Relaxed structures: amorphous SiO2/HfO2 with an oxide layer of 75% Tc and 25% In

Each slab has the added oxide between SiO2 below and HfO2 above. Learned potentials melted, quenched and relaxed it. DFT then relaxed only its middle, for up to 12 steps.

A slab (Hf24In2O120Si24Tc6), relaxed in r2SCAN:
176
Lattice="10.5 0 0 0 10.5 0 0 0 32" pbc="T T F"
O 3.003 5.303 5.435
O 2.218 7.992 5.468
O 0.328 6.162 5.668
O 0.389 10.054 5.705
O 3.007 0.001 5.998
O 3.948 2.685 5.989
Si 1.937 6.441 5.973
O 8.006 0.011 6.126
O 5.602 4.932 6.215
O 9.13 8.247 6.194
Si 1.809 9.397 6.23
Si 4.059 4.326 6.281
O 8.254 5.712 6.433
Si 9.542 6.713 6.546
Si 9.46 9.825 6.489
Si 3.913 1.186 6.707
O 5.473 0.71 6.863
Si 6.841 5.403 7.212
Si 6.946 0.243 7.369
O 2.064 6.485 7.598
O 3.537 4.511 7.761
O 1.465 8.93 7.793
O 6.519 6.773 8.036
O 9.767 10.467 7.979
O 10.076 6.903 8.072
O 3.166 1.264 8.153
O 6.835 9.361 8.239
O 7.665 1.368 8.32
O 7.048 4.171 8.268
Si 1.074 7.456 8.434
Si 9.141 1.09 8.995
Si 6.793 7.977 9.095
O 10.055 2.446 9.231
Si 3.44 4.262 9.33
Si 3.091 0.563 9.605
O 2.09 3.408 9.597
Si 6.481 3.474 9.595
O 3.694 9.556 9.612
O 4.902 3.632 9.7
O 1.454 7.396 9.976
O 8.099 7.71 9.991
Si 0.575 3.254 10.203
O 3.396 5.624 10.172
O 5.631 8.02 10.219
O 1.623 0.495 10.309
O 8.904 0.381 10.425
O 10.472 4.733 10.465
O 4.061 1.411 10.593
O 7.364 2.862 10.662
Si 4.412 8.82 10.881
Si 2.48 6.654 10.999
O 0.762 2.523 11.643
Si 8.433 7.598 11.582
O 3.437 7.774 11.63
O 9.96 7.102 11.666
Si 1.273 0.991 11.848
Si 0.055 5.613 11.836
Si 8.91 0.106 12.023
O 4.815 9.904 12.025
Si 4.252 0.94 12.138
O 1.636 5.863 12.134
O 7.593 6.381 12.309
O 8.342 9.081 12.25
O 0.006 0.177 12.458
O 2.684 0.928 12.698
O 7.982 1.138 12.866
O 5.343 1.859 12.863
O 9.686 4.867 12.971
O 7.233 3.775 13.134
Si 8.099 5.13 13.287
Si 6.867 2.204 13.422
O 3.126 8.856 14.683
O 8.036 5.631 14.819
O 6.711 2.071 15.032
O 5.576 7.561 15.177
O 5.323 10.395 15.343
O 0.774 0.638 15.478
O 3.334 1.819 15.562
Tc 4.537 8.903 15.579
O 5.023 4.184 15.837
O 2.778 5.616 15.778
In 6.368 5.678 16.014
O 0.943 3.269 16.18
Tc 1.714 1.77 16.279
Hf 5.254 2.276 16.347
In 9.789 6.131 16.405
Tc 3.399 5.262 17.296
O 4.153 8.86 17.276
O 8.199 0.721 17.419
O 7.729 6.332 17.418
O 9.557 8.915 17.427
O 4.843 6.193 17.63
O 6.538 3.184 17.785
O 3.543 3.498 17.792
O 1.879 1.297 17.942
O 4.752 0.994 18.012
Tc 8.517 9.865 18.34
O 2.244 5.852 18.352
O 6.943 8.932 18.534
O 8.823 3.884 18.899
Hf 4.757 9.592 19.23
Hf 7.349 6.938 19.255
Hf 3.536 2.121 19.358
Tc 7.292 3.353 19.372
O 1.352 3.412 19.623
O 6.538 5.133 19.828
O 9.31 10.298 19.821
O 7.564 1.735 19.889
O 3.897 7.97 19.91
O 3.301 0.166 20.03
O 9.057 7.255 19.988
O 5.289 2.653 20.093
O 6.051 10.217 20.729
O 9.947 5.039 20.909
O 9.863 2.123 21.04
Tc 0.313 3.571 20.968
O 2.947 5.259 21.022
O 6.393 7.37 21.099
O 2.954 2.253 21.34
O 7.46 3.618 21.407
O 0.398 8.916 21.545
Hf 3.092 7.226 21.65
O 1.82 8.936 21.573
Hf 6.271 1.969 21.836
Hf 6.391 5.342 21.937
Hf 9.758 7.159 21.94
Hf 9.686 0.116 21.965
Hf 2.958 0.181 22.037
O 8.509 8.917 22.183
O 4.252 8.941 22.325
Hf 6.319 8.982 22.273
O 5.18 3.691 22.433
Hf 3.239 3.967 22.41
O 1.087 3.681 22.5
O 1.122 6.565 22.508
O 1.056 0.686 22.608
O 7.927 0.924 22.593
O 8.128 6.1 22.633
O 4.737 0.951 22.694
O 4.603 6.163 22.658
O 2.875 2.384 24.241
O 6.372 2.385 24.238
O 9.873 2.387 24.239
O 2.876 7.632 24.225
O 6.379 7.636 24.224
O 9.882 7.633 24.222
O 2.879 5.103 24.424
O 6.377 5.106 24.417
O 9.877 5.105 24.422
O 2.877 10.357 24.429
O 6.376 10.359 24.433
O 9.879 10.359 24.427
Hf 1.127 0.973 24.721
Hf 4.626 0.974 24.725
Hf 8.128 0.974 24.722
Hf 1.129 6.22 24.705
Hf 4.628 6.222 24.704
Hf 8.128 6.223 24.703
Hf 2.878 3.638 25.823
Hf 6.377 3.641 25.818
Hf 9.876 3.639 25.821
Hf 2.877 8.881 25.813
Hf 6.378 8.883 25.814
Hf 9.879 8.882 25.81
O 1.123 2.34 26.195
O 4.628 2.343 26.198
O 8.125 2.345 26.194
O 1.127 4.782 26.238
O 4.629 4.787 26.239
O 8.124 4.788 26.237
O 1.127 7.584 26.181
O 4.631 7.589 26.176
O 8.13 7.59 26.176
O 1.127 10.026 26.242
O 4.624 10.03 26.248
O 8.13 10.031 26.243

A slab (Hf24In2O120Si24Tc6), relaxed in r2SCAN:
176
Lattice="10.5 0 0 0 10.5 0 0 0 32" pbc="T T F"
O 2.867 2.865 5.537
O 5.545 3.432 5.503
O 0.218 3.483 5.498
O 0.972 0.906 5.635
O 7.656 1.917 5.572
O 0.403 8.743 5.692
O 8.999 10.304 5.691
O 10.279 6.094 5.809
O 8.203 4.44 5.908
Si 1.363 2.436 6.025
Si 7.058 3.302 6.12
O 2.228 7.192 6.221
Si 0.024 10.211 6.213
Si 9.795 4.607 6.259
Si 7.805 0.562 6.437
Si 4.264 2.882 6.383
Si 0.621 7.326 6.432
O 6.435 10.212 6.432
O 4.045 9.175 6.682
O 4.459 1.349 6.911
Si 3.308 7.849 7.23
Si 5.028 10.358 7.215
O 4.31 6.599 7.52
O 1.403 2.57 7.647
O 4.238 3.925 7.64
O 6.815 3.069 7.691
O 10.083 4.404 7.87
O 0.079 10.281 7.851
O 8.265 0.832 7.982
O 0.199 7.421 8.016
O 2.075 5.135 8.052
Si 3.682 5.298 8.274
Si 1.043 3.939 8.447
O 2.537 8.238 8.619
O 5.268 10.115 8.794
Si 9.358 0.05 8.903
Si 6.478 3.22 9.226
Si 1.137 7.77 9.292
O 8.668 9.13 9.308
O 6.533 4.798 9.578
O 5.077 2.549 9.713
O 3.926 5.601 9.849
O 1.212 3.583 9.99
O 7.609 2.498 10.135
O 9.842 0.879 10.211
O 1.243 6.473 10.277
Si 5.195 9.659 10.343
O 7.8 6.853 10.416
O 0.658 8.908 10.357
O 4.462 8.221 10.468
Si 7.981 8.454 10.607
Si 6.994 5.55 10.939
O 6.677 9.351 10.918
Si 4.333 6.695 10.995
O 4.506 0.398 11.157
Si 4.668 2.028 11.199
Si 1.735 3.362 11.502
O 3.272 2.786 11.606
Si 7.51 2.776 11.733
O 5.682 6.141 11.692
Si 10.076 1.194 11.8
O 7.715 4.413 11.883
Si 1.624 6.355 11.861
O 8.963 8.56 11.876
Si 0.051 8.818 11.882
O 0.737 2.263 12.114
O 3.176 6.72 12.111
O 5.96 2.403 12.166
O 1.485 4.786 12.274
O 8.676 1.847 12.391
O 0.13 10.32 12.51
O 0.762 7.536 12.616
O 5.584 8.753 13.689
O 7.419 6.736 14.046
Tc 6.183 7.612 14.771
O 4.931 6.586 15.255
O 0.108 1.308 15.501
O 10.448 5.686 15.799
O 6.85 8.472 16.247
O 8.074 1.741 16.447
O 4.8 3.365 16.413
O 4.139 10.294 16.473
O 6.942 5.034 16.77
Tc 9.67 1.444 16.878
Tc 0.317 5.862 17.424
Tc 5.61 4.326 17.511
O 1.868 9.706 17.744
O 1.71 4.996 17.805
O 0.559 7.545 17.799
O 9.743 10.478 17.804
O 10.284 2.768 17.885
Tc 3.486 10.139 18.001
O 4.537 5.583 18.131
Hf 6.807 8.749 18.201
O 9.517 5.24 18.447
O 4.526 8.646 18.478
O 3.518 1.29 18.58
O 6.51 0.055 18.685
O 6.193 3.353 18.848
O 8.554 8.288 18.963
In 10.499 9.016 19.297
O 6.522 7.047 19.414
Hf 9.856 3.528 19.801
Hf 4.576 6.943 19.785
In 6.589 1.562 20.001
O 2.53 6.674 20.099
O 8.584 2.116 20.207
O 2.805 9.993 20.155
O 2.919 3.587 20.274
Hf 8.232 6.959 20.621
Hf 2.625 1.52 20.656
O 0.645 2.212 20.668
O 0.711 4.852 20.739
O 10.162 7.456 20.782
O 8.679 4.897 20.906
Tc 2.401 5.109 20.969
O 4.565 5.35 20.983
O 10.275 10.075 21.033
O 4.79 1.567 21.09
O 4.819 8.263 21.318
O 7.8 8.396 21.93
Hf 9.413 1.145 22.037
O 7.373 0.892 22.066
Hf 3.187 9.428 22.057
O 2.518 0.763 22.397
O 6.879 6.126 22.443
O 1.705 8.327 22.524
O 2.553 5.165 22.632
Hf 10.258 8.383 22.653
O 6.771 3.502 22.763
Hf 5.687 1.568 22.93
Hf 8.46 4.709 22.903
Hf 5.209 4.863 22.863
Hf 6.06 8.104 22.946
O 9.46 2.985 23.116
O 9.476 6.532 23.317
O 4.867 10.007 23.277
O 4.369 3.091 23.39
O 9.584 10.155 23.408
O 4.619 6.719 23.455
O 0.477 1.352 25.029
O 5.726 1.351 25.027
O 0.479 4.853 25.03
O 5.729 4.853 25.03
O 0.478 8.351 25.029
O 5.728 8.351 25.03
O 3.199 1.35 25.224
O 8.45 1.349 25.223
O 3.199 4.848 25.224
O 8.45 4.848 25.225
O 3.2 8.347 25.225
O 8.449 8.349 25.225
Hf 4.313 3.098 25.512
Hf 9.565 3.098 25.513
Hf 4.314 6.598 25.514
Hf 9.564 6.6 25.513
Hf 4.313 10.099 25.512
Hf 9.563 10.099 25.512
Hf 1.727 1.347 26.613
Hf 6.977 1.347 26.613
Hf 1.728 4.847 26.615
Hf 6.978 4.847 26.614
Hf 1.728 8.346 26.614
Hf 6.978 8.347 26.613
O 0.431 3.101 26.987
O 2.873 3.097 27.038
O 5.682 3.101 26.985
O 8.123 3.097 27.037
O 0.431 6.603 26.989
O 2.872 6.595 27.037
O 5.681 6.601 26.988
O 8.122 6.597 27.037
O 0.432 10.101 26.986
O 2.873 10.097 27.035
O 5.681 10.102 26.985
O 8.123 10.097 27.035

A slab (Hf24In2O120Si24Tc6), relaxed in r2SCAN:
176
Lattice="10.5 0 0 0 10.5 0 0 0 31" pbc="T T F"
O 1.528 5.65 5.018
O 10.086 7.745 5.118
O 2.357 2.89 5.22
O 7.409 8.107 5.206
O 4.692 8.739 5.159
O 2.846 0.21 5.267
O 0.362 1.265 5.293
O 3.949 4.829 5.643
O 2.122 8.178 5.638
Si 0.961 7.053 5.7
O 8.904 10.155 5.687
Si 1.901 1.433 5.782
Si 2.369 4.428 5.773
Si 8.849 8.543 5.839
O 8.444 2.309 5.919
O 6.804 4.389 5.932
Si 3.306 9.261 5.866
Si 5.981 8.136 5.97
Si 9.491 1.085 6.139
Si 5.364 5.053 6.413
O 5.612 6.641 6.453
Si 8.04 3.655 6.742
O 9.398 4.539 6.994
O 1.598 4.3 7.229
O 0.579 6.617 7.217
O 6.166 9.104 7.277
O 1.927 1.31 7.414
O 8.875 8.168 7.413
O 3.611 9.394 7.465
O 9.86 1.13 7.726
Si 0.256 5.11 7.732
O 5.057 4.369 7.844
O 7.438 3.297 8.22
Si 4.966 9.235 8.356
Si 0.757 1.27 8.531
Si 8.352 8.412 8.882
Si 6.142 3.931 8.963
O 7.987 9.987 9.215
O 5.14 0.091 9.284
O 0.004 5.324 9.328
O 4.882 7.939 9.308
O 0.646 2.62 9.411
O 7.239 7.421 9.366
O 1.145 0.095 9.605
O 5.474 2.738 9.824
O 6.532 5.214 9.807
O 9.717 8.251 9.78
Si 5.789 6.704 10.042
Si 5.538 1.238 10.329
O 4.296 5.865 10.428
Si 8.266 0.074 10.687
O 2.646 3.645 10.746
Si 1.159 2.955 10.899
Si 0.262 5.558 10.916
O 9.68 0.625 11.097
O 6.984 0.978 11.053
Si 0.955 0.04 11.249
Si 3.135 5.176 11.221
O 1.777 6.085 11.175
Si 9.689 8.188 11.368
O 4.444 1.263 11.592
O 0.172 4.063 11.572
O 6.172 7.115 11.614
O 9.773 6.613 11.724
O 8.076 9.057 11.676
O 2.55 9.931 11.726
O 1.355 1.623 11.828
O 0.295 9.152 11.993
Si 6.548 8.454 12.327
O 5.263 9.456 12.289
Si 3.91 10.385 12.391
O 3.539 4.713 12.758
In 3.719 2.702 13.126
O 8.618 2.656 13.564
O 5.834 2.921 13.666
O 7.122 8.159 13.822
O 3.64 0.625 13.881
O 7.036 0.459 14.04
Tc 7.232 2.122 14.318
O 5.253 5.905 14.276
O 2.548 6.528 14.403
Tc 3.755 5.467 14.886
O 4.999 9.111 14.882
O 3.364 3.732 15.013
O 8.12 5.022 15.538
Tc 6.689 8.781 15.506
O 10.441 3.617 15.747
O 8.157 9.486 15.961
Hf 3.895 10.416 15.956
O 7.368 2.345 16.061
O 6.534 7.405 16.448
Tc 9.455 4.732 16.516
O 3.976 5.862 16.642
O 4.398 1.684 16.68
O 10.321 6.237 16.737
O 5.919 10.073 16.911
O 3.208 8.902 16.954
O 0.511 9.188 16.966
O 2.029 0.903 17.14
O 9.6 0.887 17.39
In 6.255 1.627 17.716
Tc 0.519 0.194 17.948
Hf 3.723 7.345 17.953
O 8.934 4.115 18.089
O 1.996 3.991 18.214
Hf 3.239 2.429 18.257
O 8.544 7.985 18.291
O 5.192 3.32 18.444
Hf 10.478 7.663 18.376
O 1.933 6.927 18.684
O 5.344 8.02 18.836
Hf 7.005 9.023 18.868
O 7.042 0.579 19.34
O 0.266 9.448 19.333
O 0.732 1.347 19.391
O 3.775 0.971 19.476
O 10.368 5.95 19.571
Hf 1.739 5.032 19.834
O 7.06 5.346 19.941
O 3.905 6.083 19.901
Hf 5.27 4.328 20.194
Hf 9.022 4.561 20.224
O 3.321 3.449 20.404
O 7.419 8.535 20.713
O 8.576 2.69 20.763
O 0.424 3.723 20.808
O 2.649 8.309 21.053
O 5.76 2.75 21.201
Hf 7.214 1.247 21.324
Hf 3.826 1.581 21.342
Hf 0.107 1.735 21.33
Hf 7.063 6.784 21.474
Tc 3.671 7.075 21.502
O 5.118 8.004 21.75
O 1.934 0.923 21.837
O 5.407 0.376 21.895
O 9.04 0.48 21.87
O 5.361 5.576 21.919
O 8.74 5.703 21.86
O 2.333 5.782 21.854
O 0.189 1.676 23.533
O 3.689 1.674 23.535
O 7.192 1.677 23.534
O 0.192 6.924 23.532
O 3.69 6.924 23.53
O 7.19 6.927 23.532
O 0.194 4.398 23.729
O 3.692 4.398 23.729
O 7.192 4.399 23.728
O 0.196 9.649 23.73
O 3.693 9.648 23.73
O 7.192 9.65 23.729
Hf 1.945 0.263 24.02
Hf 5.443 0.263 24.019
Hf 8.944 0.263 24.017
Hf 1.943 5.513 24.016
Hf 5.442 5.513 24.016
Hf 8.943 5.513 24.015
Hf 0.193 2.926 25.117
Hf 3.693 2.928 25.119
Hf 7.193 2.928 25.117
Hf 0.194 8.176 25.116
Hf 3.692 8.175 25.117
Hf 7.191 8.177 25.116
O 1.94 1.635 25.489
O 5.442 1.635 25.489
O 8.943 1.631 25.489
O 1.943 4.076 25.546
O 5.443 4.075 25.543
O 8.943 4.072 25.54
O 1.945 6.884 25.486
O 5.441 6.883 25.487
O 8.941 6.881 25.487
O 1.943 9.325 25.548
O 5.442 9.324 25.545
O 8.943 9.321 25.54

A slab (Hf24In2O120Si24Tc6), relaxed in r2SCAN:
176
Lattice="10.5 0 0 0 10.5 0 0 0 32" pbc="T T F"
O 2.196 9.582 5.477
O 3.457 1.497 5.616
O 4.907 9.695 5.635
O 2.229 6.995 5.762
O 3.56 4.339 5.859
O 10.252 8.343 5.992
Si 3.481 10.419 6.047
Si 1.383 8.343 6.196
O 7.583 8.795 6.247
Si 3.714 2.834 6.546
Si 2.72 5.62 6.526
Si 6.082 9.27 6.712
O 9.355 0.16 6.832
O 10.402 2.577 6.757
O 1.267 4.969 6.846
Si 9.071 9.065 6.903
O 5.261 2.635 7.066
O 6.335 0.138 7.527
Si 0.986 3.529 7.52
Si 9.438 1.567 7.613
O 2.467 2.821 7.643
O 5.471 8.047 7.576
O 3.37 10.364 7.687
O 7.912 2.169 7.766
O 3.667 6.087 7.772
O 1.453 8.596 7.802
Si 6.341 1.71 7.882
O 9.073 8.654 8.492
Si 4.519 7.212 8.584
Si 2.511 9.425 8.705
O 0.241 3.894 8.894
O 10.253 1.353 9.007
O 9.43 6.233 9.232
O 3.45 8.221 9.295
O 5.938 1.826 9.455
O 5.432 6.459 9.648
Si 9.403 7.795 9.814
Si 10.432 5.129 9.955
O 2.144 10.222 10.074
O 6.967 8.774 10.193
O 7.304 10.211 10.341
Si 6.063 0.755 10.649
Si 9.874 1.645 10.555
O 8.507 2.553 10.616
O 1.431 5.311 10.629
O 0.149 8.068 10.705
O 4.65 0.003 10.793
O 7.97 8.043 10.785
O 6.738 4.708 10.921
O 4.035 4.657 11.034
Si 5.378 5.582 10.984
O 0.722 2.38 11.064
O 9.486 4.771 11.254
Si 3.165 10.316 11.325
Si 8.111 3.963 11.374
O 9.662 0.469 11.688
Si 2.563 4.901 11.701
O 6.324 1.487 12.055
O 5.173 6.663 12.224
O 2.669 1.006 12.284
O 3.339 8.953 12.292
Si 1.538 2.173 12.43
O 2.235 3.615 12.659
O 2.74 6.145 12.76
O 7.778 3.576 12.916
Si 9.721 0.662 13.304
Si 7.107 2.167 13.27
Tc 3.826 7.534 13.303
O 0.469 1.701 13.568
O 8.288 1.235 13.85
O 9.931 9.828 14.195
O 5.896 2.478 14.334
O 5.17 7.93 14.386
O 2.649 7.756 14.514
O 9.123 5.362 14.906
O 3.639 0.839 15.011
Tc 5.034 1.512 15.617
O 8.042 8.612 15.719
Si 9.423 9.399 15.68
O 6.177 0.224 15.896
O 1.089 5.554 16.128
O 10.099 3.023 16.205
Tc 10.02 4.743 16.227
Hf 6.199 7.98 16.37
O 7.524 2.862 16.503
In 2.184 7.276 16.526
O 0.216 8.721 16.46
O 9.207 0.294 16.603
O 4.706 2.575 16.88
O 6.848 6.326 17.036
O 4.202 7.732 16.956
Tc 8.258 1.645 17.406
O 9.168 5.131 17.657
O 4.25 0.21 17.901
O 6.077 8.788 18.177
O 6.889 0.916 18.276
O 2.978 5.843 18.297
O 1.787 8.241 18.342
O 0.764 0.376 18.362
Tc 0.279 9.196 18.401
O 1.817 3.506 18.626
O 9.296 8.222 18.676
O 9.252 2.269 18.856
Hf 7.362 5.635 18.927
Hf 4.342 7.268 18.972
Tc 5.458 10.408 19.015
Si 2.293 4.859 19.377
O 5.404 5.709 19.431
Hf 0.762 2.18 19.544
O 6.934 3.654 19.469
O 4.503 9.158 20.058
O 4.967 1.327 20.167
O 8.82 5.108 20.232
O 1.148 5.673 20.159
O 7.213 7.132 20.3
O 3.453 4.281 20.449
O 0.036 9.4 20.433
O 7.236 9.94 20.41
Hf 5.335 3.282 20.539
Hf 8.696 8.475 20.72
Hf 8.52 3.189 20.937
O 0.084 3.422 20.885
O 3.284 7.132 20.862
O 1.557 1.161 20.983
O 9.199 1.338 21.605
O 6.773 2.333 21.698
Hf 0.018 5.335 21.778
O 9.269 6.995 22.006
Hf 3.953 8.752 21.999
Hf 0.378 0.071 22.053
Hf 7.264 0.439 22.133
Hf 3.696 5.585 22.111
O 5.402 4.437 22.32
In 7.13 6.246 22.258
O 5.167 7.12 22.499
O 8.815 4.311 22.608
O 1.901 4.837 22.638
O 2.055 9.398 22.575
O 8.861 9.569 22.554
O 5.538 9.823 22.589
O 0.209 0.392 24.225
O 3.706 0.39 24.224
O 7.208 0.391 24.227
O 0.209 5.643 24.243
O 3.708 5.642 24.244
O 7.211 5.644 24.243
O 0.211 3.12 24.434
O 3.713 3.118 24.433
O 7.213 3.12 24.435
O 0.209 8.365 24.426
O 3.711 8.366 24.427
O 7.21 8.365 24.426
Hf 1.962 4.234 24.729
Hf 5.462 4.234 24.73
Hf 8.961 4.236 24.729
Hf 1.96 9.483 24.709
Hf 5.461 9.482 24.709
Hf 8.961 9.481 24.709
Hf 0.211 1.645 25.812
Hf 3.711 1.644 25.812
Hf 7.212 1.645 25.814
Hf 0.21 6.901 25.822
Hf 3.71 6.902 25.823
Hf 7.21 6.902 25.824
O 1.962 0.357 26.178
O 5.459 0.356 26.176
O 8.963 0.355 26.177
O 1.962 2.795 26.249
O 1.958 5.61 26.198
O 5.46 5.61 26.198
O 8.959 5.61 26.198
O 1.959 8.051 26.243
O 5.46 8.052 26.245
O 8.96 8.051 26.244
O 5.463 2.794 26.252
O 8.961 2.794 26.251

A slab (Hf24In2O120Si24Tc6), relaxed in r2SCAN:
176
Lattice="10.5 0 0 0 10.5 0 0 0 32" pbc="T T F"
O 2.8 1.732 5.362
O 3.78 4.45 5.455
O 2.109 9.531 5.595
O 5.702 6.305 5.71
O 2.849 6.98 5.787
Si 3.501 2.99 6.144
Si 4.111 5.93 6.106
O 8.087 7.658 6.181
Si 2.239 0.499 6.293
Si 1.842 8.138 6.436
O 0.204 7.961 6.493
O 4.866 2.257 6.634
O 8.111 5.045 6.583
Si 7.133 6.383 6.582
O 0.777 1.049 6.72
O 9.102 10.183 6.698
O 8.94 2.442 7.007
Si 9.228 8.556 6.95
Si 9.775 1.052 7.307
O 2.535 3.349 7.409
O 3.264 0.193 7.574
Si 8.142 3.76 7.608
O 4.159 5.885 7.73
O 6.579 3.515 7.886
O 2.259 8.384 8.005
Si 5.511 2.351 8.109
O 6.653 6.576 8.125
O 4.837 8.443 8.139
O 8.918 8.432 8.541
Si 3.508 9.333 8.468
Si 5.133 6.892 8.573
O 6.283 1.079 8.754
O 9.939 0.973 8.927
Si 2.794 3.078 8.978
O 8.663 4.085 9.119
O 4.367 2.756 9.178
O 1.884 1.834 9.436
O 2.453 4.359 9.877
Si 8.415 8.758 10.029
O 3.651 9.646 10.04
Si 0.52 1.277 10.082
O 4.831 6.613 10.12
Si 6.776 0.969 10.32
O 7.886 10.278 10.342
O 7.141 7.889 10.543
Si 7.898 3.918 10.56
O 6.428 4.608 10.713
O 7.538 2.332 10.789
O 0.865 10.44 10.919
O 9.638 8.271 10.98
O 5.418 0.701 11.209
O 10.494 2.353 11.185
Si 5.344 5.641 11.319
Si 2.494 4.54 11.483
Si 4.329 9.989 11.485
O 8.912 4.682 11.573
O 1.162 5.435 11.777
O 3.966 5.043 11.934
Si 6.655 7.985 12.107
O 5.315 8.902 12.192
O 2.271 3.128 12.269
O 2.975 10.114 12.435
Si 10.199 5.132 12.456
O 6.107 6.5 12.479
Si 1.324 10.241 12.47
Si 0.777 2.577 12.614
Si 9.6 8.1 12.593
O 8 8.427 12.968
O 9.834 6.571 13.121
O 0.356 9.055 13.092
O 0.947 1.119 13.302
O 10.483 3.784 13.386
O 4.995 0.79 14.48
O 3.62 6.488 14.968
O 5.245 8.69 15.215
O 2.731 9.911 15.332
Tc 4.001 0.42 15.781
Tc 4.786 7.224 15.925
O 6.192 6.288 16.068
O 3.338 1.877 16.332
O 8.554 7.878 16.482
O 9.855 0.176 16.633
O 4.188 4.85 17.17
O 4.879 10.337 17.324
O 4.17 7.662 17.584
O 8.167 5.401 17.785
Tc 8.188 7.158 17.937
Tc 10.027 1.047 18.046
O 1.048 1.734 18.091
O 8.81 2.322 18.136
O 5.755 2.982 18.527
O 6.713 7.827 18.653
Tc 4.304 4.433 18.77
O 3.345 2.96 18.947
In 4.663 1.317 18.963
In 7.595 3.775 18.962
O 9.439 7.509 18.998
Hf 4.91 8.96 18.99
O 5.842 5.243 19.437
O 9.849 10.481 19.426
O 3.308 10.197 19.465
O 6.223 10.408 19.496
O 3.11 5.461 19.585
O 9.672 4.793 20.07
O 7.507 3.659 21.042
O 4.815 8.977 21.146
O 1.145 1.208 21.249
O 4.629 1.17 21.245
O 0.963 6.463 21.189
O 8.164 1.142 21.279
O 1.131 9.192 21.296
O 4.535 3.931 21.354
O 4.603 6.42 21.428
O 8.164 9.127 21.375
Hf 2.799 10.495 21.429
O 8.277 6.192 21.477
Hf 6.475 10.466 21.531
Hf 9.878 0.034 21.561
O 1.122 4.102 21.578
Hf 6.271 5.245 21.626
Tc 10.056 5.394 21.593
Hf 2.917 5.262 21.685
Hf 8.018 2.593 22.721
Hf 1.202 2.523 22.832
Hf 4.617 2.55 22.825
Hf 4.654 7.872 22.836
Hf 1.156 7.976 22.84
Hf 8.134 7.84 22.857
O 2.895 1.44 23.035
O 6.372 1.464 23.041
O 9.876 1.614 23.021
O 9.611 4.229 22.995
O 2.788 6.756 23.051
O 6.411 6.752 23.057
O 9.955 6.769 23.054
O 2.937 9.283 23.187
O 2.923 3.979 23.32
O 6.364 4.034 23.286
O 6.344 9.265 23.272
O 9.921 9.321 23.287
O 1.127 2.916 24.942
O 4.628 2.915 24.938
O 8.128 2.914 24.94
O 1.126 8.166 24.938
O 4.628 8.164 24.939
O 8.127 8.165 24.939
O 1.127 0.193 25.136
O 4.628 0.191 25.134
O 8.128 0.192 25.136
O 1.129 5.444 25.132
O 4.628 5.442 25.136
O 8.129 5.441 25.136
Hf 2.877 4.33 25.424
Hf 6.378 4.33 25.424
Hf 9.878 4.329 25.423
Hf 2.877 9.58 25.421
Hf 6.378 9.579 25.423
Hf 9.877 9.58 25.423
Hf 1.128 1.665 26.524
Hf 4.628 1.665 26.522
Hf 8.128 1.667 26.524
Hf 1.128 6.914 26.522
Hf 4.628 6.915 26.523
Hf 8.129 6.914 26.523
O 2.877 0.519 26.946
O 6.378 0.519 26.948
O 9.878 0.521 26.948
O 2.881 2.96 26.896
O 6.374 2.96 26.897
O 9.874 2.961 26.898
O 2.877 5.769 26.948
O 6.379 5.769 26.948
O 9.88 5.769 26.948
O 2.876 8.21 26.894
O 6.377 8.209 26.896
O 9.876 8.21 26.896
